Relaxed structures: I-42d ZnGeP2(100) on F-43m GaP(100)

1 cell of ZnGeP2(100) on 4 of GaP(100), with [010] along [001]; the film is strained by +1.8% and +0.0% in the plane and −0.8% along its normal. The learned potential PET-MAD placed the film on the substrate, for up to three pairs of terminations. DFT then relaxed up to 6 Å on each side of the interface, with the rest of the substrate held and the rest of the film rigid, and the same atoms of each slab alone.

The interface (28 Ga, 18 Ge, 64 P and 18 Zn atoms), relaxed in r2SCAN+rVV10:
128
Lattice="3.8427 3.8427 0 -7.6854 7.6854 0 0 0 56" pbc="T T F"
Ga 1.922 1.923 6.729
Ga -1.921 5.766 6.729
P -1.916 3.591 6.86
P 1.925 4.096 6.86
P -5.759 7.434 6.86
P -1.918 7.939 6.86
Ga -3.838 3.842 8.306
Ga 0.003 3.841 8.307
Ga -7.681 7.685 8.306
Ga -3.84 7.684 8.307
P 0.007 1.92 9.692
P -3.836 5.762 9.692
P -0.002 5.763 9.69
P -3.845 9.605 9.69
Ga -1.92 1.922 11.039
Ga -5.763 5.765 11.039
Ga -1.917 5.763 11.046
Ga -5.759 9.606 11.046
P -1.921 3.843 12.399
P 1.921 3.843 12.399
P -5.764 7.685 12.399
P -1.921 7.685 12.399
Ga 0 0 13.758
Ga -3.843 3.843 13.758
Ga 0 3.843 13.758
Ga -3.843 7.685 13.758
P 0 1.921 15.117
P -3.843 5.764 15.117
P 0 5.764 15.117
P -3.843 9.607 15.117
Ga -1.921 1.921 16.475
Ga 1.921 1.921 16.475
Ga -5.764 5.764 16.475
Ga -1.921 5.764 16.475
P -1.921 3.843 17.834
P 1.921 3.843 17.834
P -5.764 7.685 17.834
P -1.921 7.685 17.834
Ga -0.001 0.004 19.195
Ga -0.002 3.833 19.191
Ga -3.841 7.696 19.189
Ga 0 7.68 19.186
P -3.839 5.763 20.537
P -0.007 5.761 20.546
P -3.839 9.61 20.549
P -0.006 1.924 20.555
Ga 1.923 1.931 21.912
Ga 1.906 5.72 21.91
Ga -5.751 5.81 21.896
Ga -1.928 5.753 21.897
P -1.933 3.833 23.276
P 1.936 3.833 23.261
P -5.77 7.697 23.252
P -1.928 7.696 23.259
Zn 0.011 0.042 24.607
Ga 0.047 3.864 24.622
Ge -0.021 7.641 24.615
Ga -3.888 7.671 24.605
P 0 1.942 25.964
P -3.851 5.732 25.965
P 0.006 5.78 25.959
P -3.86 9.614 25.973
Zn -1.914 1.928 27.306
Ge 1.869 1.907 27.303
Zn -1.89 5.783 27.317
Ge -1.936 9.606 27.315
P 1.906 3.825 28.648
P -5.771 7.681 28.64
P -1.919 3.851 28.671
P -1.913 7.71 28.665
Ge -3.836 3.847 30.003
Ge 0.002 3.848 29.999
Zn 3.829 3.846 30.005
Zn -3.851 7.688 30.009
P -3.86 5.751 31.349
P -0.003 5.769 31.332
P 0.014 1.943 31.351
P -3.842 9.61 31.371
Zn -1.923 1.924 32.698
Ge 1.922 1.924 32.696
Ge -5.763 5.769 32.698
Zn -1.925 5.77 32.699
P 1.904 3.829 34.045
P -5.767 7.691 34.027
P -1.908 7.707 34.047
P -1.921 3.846 34.066
Zn -0.003 0.006 35.394
Ge -3.842 3.845 35.391
Ge 0.001 3.848 35.393
Zn -3.845 7.688 35.393
P 0.014 1.943 36.742
P -3.86 5.751 36.74
P -0.003 5.769 36.722
P -3.842 9.61 36.761
Zn -1.923 1.924 38.089
Ge 1.922 1.924 38.087
Ge -5.763 5.769 38.088
Zn -1.925 5.77 38.089
P 1.904 3.829 39.435
P -5.767 7.691 39.417
P -1.908 7.707 39.437
P -1.921 3.846 39.456
Zn -0.003 0.006 40.784
Ge -3.842 3.845 40.782
Ge 0.001 3.848 40.783
Zn -3.845 7.688 40.784
P 0.014 1.943 42.132
P -3.86 5.751 42.13
P -0.003 5.769 42.112
P -3.842 9.61 42.151
Zn -1.934 5.692 43.436
Ge 1.928 1.964 43.488
Zn 1.92 5.729 43.516
Ge -5.767 5.784 43.486
P -1.931 7.633 44.712
P -1.952 3.832 44.848
P -5.739 7.744 44.811
P 1.934 3.818 44.918
Ge -0.085 7.618 46.113
Ge -0.049 3.799 46.241
Zn -3.774 7.727 46.167
Zn 0.087 0.163 46.278
P -4.505 5.732 47.362
P -2.921 9.588 47.426
P -0.312 5.772 47.571
P 0.256 2.039 47.74
Zn -1.94 1.939 47.919
Ge -1.808 8.876 49.294

The strained slab of I-42d ZnGeP2(100) alone (18 Ge, 36 P and 18 Zn atoms), relaxed in r2SCAN+rVV10:
72
Lattice="3.8427 3.8427 0 -7.6854 7.6854 0 0 0 38.4" pbc="T T F"
Ge -0.812 7.792 6.666
Zn -7.671 7.681 7.984
P 0.114 2.195 8.188
P -3.852 9.312 8.372
P -0.015 6.719 8.518
P -3.88 5.098 8.591
Ge 1.862 1.873 9.697
Zn -1.732 1.996 9.681
Zn -1.882 5.839 9.789
Ge -2.007 9.536 9.822
P 1.89 3.85 11.022
P -1.867 3.87 11.118
P -5.793 7.662 11.091
P -1.987 7.69 11.216
Zn 3.797 3.851 12.432
Ge -3.833 3.845 12.451
Ge 0.037 3.856 12.455
Zn -3.932 7.684 12.505
P 0.012 1.945 13.808
P -3.861 5.753 13.806
P -0.005 5.771 13.789
P -3.844 9.613 13.827
Zn -1.925 1.926 15.155
Ge 1.92 1.926 15.153
Ge -5.764 5.771 15.154
Zn -1.926 5.772 15.155
P -1.923 3.848 16.523
P 1.903 3.832 16.502
P -5.769 7.693 16.484
P -1.909 7.709 16.503
Ge -3.844 3.847 17.848
Ge 0 3.85 17.85
Zn -0.005 0.008 17.851
Zn -3.847 7.69 17.85
P 0.012 1.945 19.198
P -3.861 5.753 19.197
P -0.005 5.771 19.179
P -3.844 9.613 19.218
Zn -1.925 1.926 20.545
Ge 1.92 1.926 20.543
Ge -5.764 5.771 20.545
Zn -1.926 5.772 20.546
P -1.923 3.848 21.913
P 1.903 3.832 21.892
P -5.769 7.693 21.874
P -1.909 7.709 21.894
Zn -0.005 0.008 23.241
Ge -3.844 3.847 23.238
Ge 0 3.85 23.24
Zn -3.847 7.69 23.241
P 0.012 1.945 24.589
P -3.861 5.753 24.587
P -0.005 5.771 24.569
P -3.844 9.613 24.608
Ge 1.927 1.966 25.945
Zn -1.935 5.694 25.893
Ge -5.769 5.787 25.943
Zn 1.919 5.731 25.972
P -1.933 7.635 27.168
P -1.954 3.834 27.304
P -5.74 7.746 27.268
P 1.932 3.82 27.375
Ge -0.086 7.62 28.57
Zn -3.775 7.729 28.624
Zn 0.085 0.165 28.735
Ge -0.05 3.801 28.698
P -4.507 5.734 29.818
P -2.923 9.59 29.883
P -0.314 5.774 30.028
P 0.255 2.041 30.197
Zn -1.941 1.941 30.376
Ge -1.809 8.878 31.751

The interface (28 Ga, 18 Ge, 64 P and 18 Zn atoms), relaxed in r2SCAN+rVV10:
128
Lattice="3.8427 3.8427 0 -7.6854 7.6854 0 0 0 57.6" pbc="T T F"
P -1.919 3.831 6.806
P -5.761 7.674 6.806
Ga -3.376 3.841 8.499
Ga -0.467 3.842 8.504
Ga -7.219 7.684 8.499
Ga -4.31 7.685 8.504
P 0.002 1.92 9.781
P -3.841 5.763 9.781
P 0 5.765 9.781
P -3.843 9.608 9.781
Ga 1.923 1.947 11.161
Ga 1.922 5.737 11.16
Ga -1.92 5.79 11.161
Ga -1.92 9.58 11.16
P -1.922 3.842 12.504
P 1.921 3.842 12.53
P -5.765 7.684 12.504
P -1.922 7.685 12.53
Ga 0 0 13.87
Ga -3.843 3.843 13.87
Ga 0 3.843 13.87
Ga -3.843 7.685 13.87
P 0 1.921 15.228
P -3.843 5.764 15.228
P 0 5.764 15.228
P -3.843 9.607 15.228
Ga -1.921 1.921 16.587
Ga 1.921 1.921 16.587
Ga -5.764 5.764 16.587
Ga -1.921 5.764 16.587
P -1.921 3.843 17.946
P 1.921 3.843 17.946
P -5.764 7.685 17.946
P -1.921 7.685 17.946
Ga 0 0 19.304
Ga -3.843 3.843 19.304
Ga 0 3.843 19.304
Ga -3.843 7.685 19.304
P 0.008 1.92 20.677
P -3.853 5.766 20.678
P 0.002 5.765 20.652
P -3.847 9.607 20.651
Ga -1.927 1.928 22.023
Ga -1.912 5.764 22.017
Ga -5.743 9.613 22.033
Ga -1.95 9.606 22.028
P 1.915 3.847 23.394
P -1.92 3.851 23.374
P -5.771 7.684 23.41
P -1.919 7.688 23.393
Ga -3.834 7.638 24.748
Ga 0.013 7.58 24.747
Ga -0.016 0.055 24.762
Ga -0.016 3.962 24.757
Ge -3.896 9.597 26.112
P 0.02 1.994 26.164
P -3.839 5.713 26.208
Zn 0.08 5.781 26.241
P 1.843 1.934 27.449
P -5.74 5.778 27.437
P -1.909 5.759 27.446
P -1.797 1.925 27.464
Ge -1.911 3.82 28.822
Zn 1.923 3.834 28.817
Zn -5.76 7.721 28.807
Ge -1.909 7.701 28.804
P -3.82 7.744 30.14
P 0.002 7.661 30.134
P -0.004 3.877 30.169
P -7.677 7.678 30.168
Ge 0.012 1.937 31.493
Zn -3.836 5.779 31.489
Zn 0.009 5.775 31.539
Ge -3.836 9.627 31.519
P 1.931 1.933 32.835
P -1.895 1.95 32.855
P -1.913 5.779 32.874
P -1.93 9.604 32.853
Ge -1.914 3.858 34.199
Zn 1.929 3.855 34.202
Zn -5.754 7.697 34.202
Ge -1.911 7.701 34.201
P -0.009 3.84 35.548
P -3.833 3.854 35.53
P -3.817 7.713 35.55
P 0.008 0.015 35.569
Ge 0.01 1.937 36.896
Zn -3.836 5.777 36.897
Zn 0.01 5.775 36.897
Ge -3.835 9.622 36.895
P -1.895 1.95 38.245
P 1.931 1.933 38.225
P -1.93 9.604 38.243
P -1.913 5.779 38.264
Ge -1.914 3.858 39.59
Zn 1.929 3.855 39.592
Zn -5.754 7.697 39.592
Ge -1.911 7.701 39.591
P -0.009 3.84 40.938
P -3.833 3.854 40.92
P -3.817 7.713 40.94
P 0.008 0.015 40.959
Ge 0.01 1.937 42.286
Zn -3.836 5.777 42.287
Zn 0.01 5.775 42.287
Ge -3.835 9.622 42.285
P -1.895 1.95 43.635
P 1.931 1.933 43.615
P -1.93 9.604 43.633
P -1.913 5.779 43.654
Zn -5.832 7.688 44.939
Ge -1.874 3.864 44.991
Zn 1.891 3.856 45.019
Ge -1.896 7.697 44.989
P -3.89 7.69 46.215
P -3.779 3.883 46.314
P -0.02 3.87 46.421
P -3.849 11.512 46.351
Ge -3.905 9.537 47.616
Ge -0.039 1.887 47.744
Zn -3.796 5.848 47.67
Zn 0.168 5.865 47.781
P -1.936 6.7 48.93
P -1.949 8.959 48.865
P -5.751 9.309 49.074
P -1.799 2.192 49.243
Zn 1.944 3.839 49.423
Ge -2.647 7.814 50.797

The interface (28 Ga, 18 Ge, 64 P and 18 Zn atoms), relaxed in r2SCAN+rVV10:
128
Lattice="3.8427 3.8427 0 -7.6854 7.6854 0 0 0 57.6" pbc="T T F"
P -1.919 3.831 6.843
P -5.761 7.674 6.843
Ga -3.376 3.841 8.536
Ga -0.467 3.842 8.54
Ga -7.219 7.684 8.536
Ga -4.31 7.685 8.54
P 0.002 1.92 9.818
P -3.841 5.763 9.818
P 0 5.765 9.818
P -3.843 9.608 9.818
Ga 1.923 1.947 11.198
Ga 1.922 5.737 11.196
Ga -1.92 5.79 11.198
Ga -1.92 9.58 11.196
P -1.922 3.842 12.54
P -5.765 7.684 12.54
P 1.921 3.842 12.567
P -1.922 7.685 12.567
Ga 0 0 13.906
Ga -3.843 3.843 13.906
Ga 0 3.843 13.906
Ga -3.843 7.685 13.906
P 0 1.921 15.265
P -3.843 5.764 15.265
P 0 5.764 15.265
P -3.843 9.607 15.265
Ga -1.921 1.921 16.623
Ga 1.921 1.921 16.623
Ga -5.764 5.764 16.623
Ga -1.921 5.764 16.623
P -1.921 3.843 17.982
P 1.921 3.843 17.982
P -5.764 7.685 17.982
P -1.921 7.685 17.982
Ga 0 0 19.341
Ga -3.843 3.843 19.341
Ga 0 3.843 19.341
Ga -3.843 7.685 19.341
P 0.039 1.913 20.709
P 0.015 5.749 20.71
P -3.85 5.769 20.67
P -3.879 9.617 20.71
Ga -1.947 5.701 22.037
Ga -5.774 5.816 22.003
Ga -1.874 1.883 22.058
Ga 1.922 1.978 22.143
P -1.958 7.713 23.258
P -1.934 3.771 23.404
P -5.834 7.684 23.468
P 1.881 3.883 23.575
Ga -3.822 7.363 24.537
Ga -0.164 7.396 24.655
Ga -0.003 0.346 24.86
Ga -0.125 3.927 24.955
P -3.131 5.423 25.452
P 0.062 2.079 26.352
P -0.051 5.868 26.378
P -3.9 6.845 26.902
Zn -1.905 2.37 27.666
Ge -6.111 6.298 27.679
Ge -1.814 6.406 27.945
Zn 1.642 2.311 28.031
P -1.863 4.329 29.084
P 1.971 4.337 29.15
P -5.74 8.07 29.24
P -1.748 8.338 29.201
Ge 0.04 0.497 30.549
Ge 0.029 4.327 30.48
Zn -3.727 8.178 30.503
Zn -3.707 4.369 30.553
P 0.032 2.43 31.849
P 0.034 6.237 31.845
P -3.769 6.279 31.899
P -3.787 10.107 31.876
Zn -1.872 2.425 33.218
Zn 1.972 2.422 33.218
Ge -5.711 6.265 33.216
Ge -1.867 6.268 33.217
P -1.872 8.189 34.546
P 1.974 4.345 34.585
P -1.855 4.363 34.566
P -5.728 8.171 34.564
Ge 0.054 0.504 35.912
Zn -3.792 4.343 35.913
Ge 0.053 4.344 35.911
Zn -3.793 8.19 35.913
P 0.049 2.425 37.241
P 0.036 6.249 37.259
P -3.79 6.266 37.28
P -3.777 10.127 37.261
Zn -1.872 2.425 38.608
Zn 1.972 2.422 38.608
Ge -5.711 6.265 38.606
Ge -1.867 6.268 38.607
P -1.872 8.189 39.937
P 1.974 4.345 39.976
P -1.855 4.363 39.956
P -5.728 8.171 39.954
Ge 0.054 0.504 41.303
Zn -3.792 4.343 41.303
Ge 0.053 4.344 41.301
Zn -3.793 8.19 41.303
P 0.049 2.425 42.632
P 0.036 6.249 42.65
P -3.79 6.266 42.671
P -3.777 10.127 42.651
Zn -1.872 2.425 43.999
Zn 1.972 2.422 43.998
Ge -5.711 6.265 43.996
Ge -1.867 6.268 43.998
P -1.833 4.326 45.348
P -1.833 8.2 45.303
P 1.958 4.333 45.375
P -5.806 8.195 45.351
Zn -3.782 8.28 46.557
Zn -3.765 4.296 46.709
Ge 0.066 4.281 46.724
Ge -0.03 0.469 46.77
P -3.733 6.373 47.813
P -0.043 6.151 48.075
P -3.652 10.085 48.093
P 0.029 2.385 48.18
Zn -5.578 9.188 49.066
Zn -2.042 3.019 49.252
Ge -5.473 6.656 49.322
Ge -1.993 6.47 49.361
P -1.162 8.501 50.682
P -2.758 4.656 50.765

The strained slab of I-42d ZnGeP2(100) alone (18 Ge, 36 P and 18 Zn atoms), relaxed in r2SCAN+rVV10:
72
Lattice="3.8427 3.8427 0 -7.6854 7.6854 0 0 0 38.4" pbc="T T F"
P -4.085 5.554 7.14
P -0.249 7.144 7.055
Ge -2.056 6.363 8.46
Ge -2.25 9.873 8.493
Zn -2.473 2.573 8.581
Zn -4.793 9.97 8.744
P 2.01 4.354 9.626
P -1.772 4.424 9.748
P -5.693 8.046 9.709
P -1.986 8.12 9.984
Ge 0.086 0.579 11.043
Zn -3.762 4.311 11.094
Ge 0.111 4.311 11.078
Zn -3.9 8.164 11.247
P 0.064 2.427 12.434
P -3.801 6.214 12.503
P 0.072 6.219 12.451
P -3.797 10.19 12.45
Zn -1.871 2.409 13.811
Zn 1.973 2.406 13.811
Ge -5.71 6.249 13.809
Ge -1.866 6.251 13.81
P -1.871 8.173 15.14
P -1.854 4.346 15.159
P 1.975 4.328 15.179
P -5.728 8.154 15.158
Ge 0.055 0.487 16.506
Zn -3.791 4.327 16.506
Ge 0.054 4.327 16.504
Zn -3.793 8.173 16.506
P 0.05 2.409 17.835
P -3.789 6.25 17.874
P 0.037 6.233 17.853
P -3.776 10.11 17.854
Zn -1.871 2.409 19.202
Zn 1.973 2.406 19.201
Ge -5.71 6.249 19.199
Ge -1.866 6.251 19.201
P -1.854 4.346 20.55
P -5.728 8.154 20.548
P -1.871 8.173 20.53
P 1.975 4.328 20.569
Ge 0.055 0.487 21.896
Zn -3.791 4.327 21.897
Ge 0.054 4.327 21.894
Zn -3.793 8.173 21.897
P 0.05 2.409 23.225
P 0.037 6.233 23.243
P -3.776 10.11 23.245
P -3.789 6.25 23.264
Zn -1.871 2.409 24.592
Zn 1.973 2.406 24.592
Ge -5.71 6.249 24.59
Ge -1.866 6.251 24.591
P -1.832 4.309 25.942
P -5.805 8.178 25.944
P -1.832 8.184 25.897
P 1.959 4.317 25.968
Zn -3.781 8.264 27.151
Zn -3.764 4.279 27.302
Ge 0.067 4.264 27.318
Ge -0.029 0.453 27.363
P -3.732 6.356 28.406
P -0.042 6.134 28.668
P -3.651 10.069 28.687
P 0.03 2.368 28.773
Zn -5.577 9.171 29.66
Zn -2.041 3.003 29.845
Ge -5.472 6.64 29.916
Ge -1.992 6.454 29.954
P -1.161 8.485 31.276
P -2.757 4.639 31.358
